Relaxed structures from a DFT study of gaseous Sn(iPr)(NMe2)3; name: tris(dimethylamido)(isopropyl)tin

They can include metastable forms and fragments. An ion may have rearranged or come apart. Learned potentials proposed many of the starting structures.

The neutral form of Sn(iPr)(NMe2)3 (9 C, 25 H, 3 N and 1 Sn atoms, singlet), relaxed in ωB97X-D3(BJ):
38
pbc="F F F"
Sn -0.072 -0.041 0.041
C -2.313 1.271 -1.483
C -1.842 -0.148 -1.148
C -1.556 -0.973 -2.407
H -1.546 1.817 -2.057
H -3.23 1.25 -2.099
H -2.526 1.861 -0.578
H -2.619 -0.656 -0.551
H -0.761 -0.507 -3.014
H -2.455 -1.048 -3.045
H -1.227 -1.996 -2.166
C 2.264 0.142 -1.835
N 1.519 0.842 -0.81
C 1.544 2.283 -0.957
H 1.911 0.376 -2.862
H 3.338 0.409 -1.794
H 2.184 -0.946 -1.69
H 1.155 2.624 -1.94
H 0.938 2.758 -0.17
H 2.578 2.67 -0.866
C 0.72 1.388 2.542
N -0.399 1.122 1.659
C -1.655 0.989 2.366
H 0.857 0.604 3.317
H 0.581 2.351 3.071
H 1.654 1.457 1.963
H -2.478 0.779 1.663
H -1.911 1.927 2.897
H -1.648 0.177 3.126
C 1.866 -2.028 1.143
N 0.617 -1.902 0.418
C -0.335 -2.94 0.751
H 2.373 -2.979 0.889
H 1.732 -2.013 2.246
H 2.547 -1.205 0.874
H -1.272 -2.804 0.186
H 0.063 -3.94 0.487
H -0.595 -2.968 1.831

The cation of Sn(iPr)(NMe2)3 (9 C, 25 H, 3 N and 1 Sn atoms, charge +1, doublet), relaxed in ωB97X-D3(BJ):
38
pbc="F F F"
Sn -0.039 -0.206 -0.192
C -2.376 1.406 -1.216
C -1.959 -0.062 -1.082
C -1.923 -0.79 -2.432
H -1.695 1.959 -1.882
H -3.385 1.473 -1.653
H -2.402 1.931 -0.248
H -2.654 -0.587 -0.406
H -1.205 -0.321 -3.125
H -2.915 -0.748 -2.912
H -1.65 -1.853 -2.33
C 2.591 0.122 -1.579
N 1.553 0.804 -0.812
C 1.383 2.203 -1.184
H 2.42 0.182 -2.671
H 3.576 0.575 -1.369
H 2.646 -0.941 -1.301
H 1.098 2.338 -2.245
H 0.609 2.683 -0.563
H 2.325 2.756 -1.021
C 0.888 1.521 2.338
N -0.259 0.94 1.694
C -1.475 0.904 2.462
H 1.177 0.889 3.2
H 0.637 2.519 2.738
H 1.726 1.582 1.631
H -2.274 0.392 1.911
H -1.794 1.935 2.699
H -1.3 0.39 3.425
C 1.816 -2.14 1.174
N 0.522 -1.941 0.543
C -0.362 -3.094 0.586
H 2.384 -2.948 0.677
H 1.705 -2.416 2.239
H 2.422 -1.223 1.12
H -1.325 -2.871 0.101
H 0.084 -3.957 0.059
H -0.572 -3.407 1.626

The anion of Sn(iPr)(NMe2)3 (9 C, 25 H, 3 N and 1 Sn atoms, charge -1, doublet), relaxed in ωB97X-D3(BJ):
38
pbc="F F F"
Sn -0.099 -0.24 0.502
C -2.146 1.226 -1.28
C -1.782 -0.217 -0.923
C -1.406 -0.987 -2.192
H -1.284 1.735 -1.742
H -2.982 1.267 -2.01
H -2.43 1.824 -0.401
H -2.655 -0.705 -0.449
H -0.526 -0.527 -2.672
H -2.23 -0.975 -2.935
H -1.141 -2.036 -1.991
C 2.128 0.048 -1.652
N 1.342 0.722 -0.656
C 1.422 2.151 -0.783
H 1.883 0.398 -2.684
H 3.224 0.224 -1.523
H 1.947 -1.036 -1.621
H 1.181 2.492 -1.819
H 0.712 2.641 -0.101
H 2.445 2.543 -0.564
C 0.506 1.991 2.523
N -0.555 1.61 1.618
C -1.798 1.495 2.343
H 0.621 1.3 3.392
H 0.331 3.006 2.946
H 1.474 2.013 1.996
H -2.605 1.134 1.682
H -2.121 2.479 2.751
H -1.752 0.792 3.21
C 2.006 -2.469 0.679
N 0.737 -2.231 0.032
C -0.191 -3.284 0.371
H 2.485 -3.399 0.299
H 1.929 -2.582 1.787
H 2.702 -1.635 0.487
H -1.188 -3.08 -0.055
H 0.147 -4.265 -0.032
H -0.332 -3.425 1.47
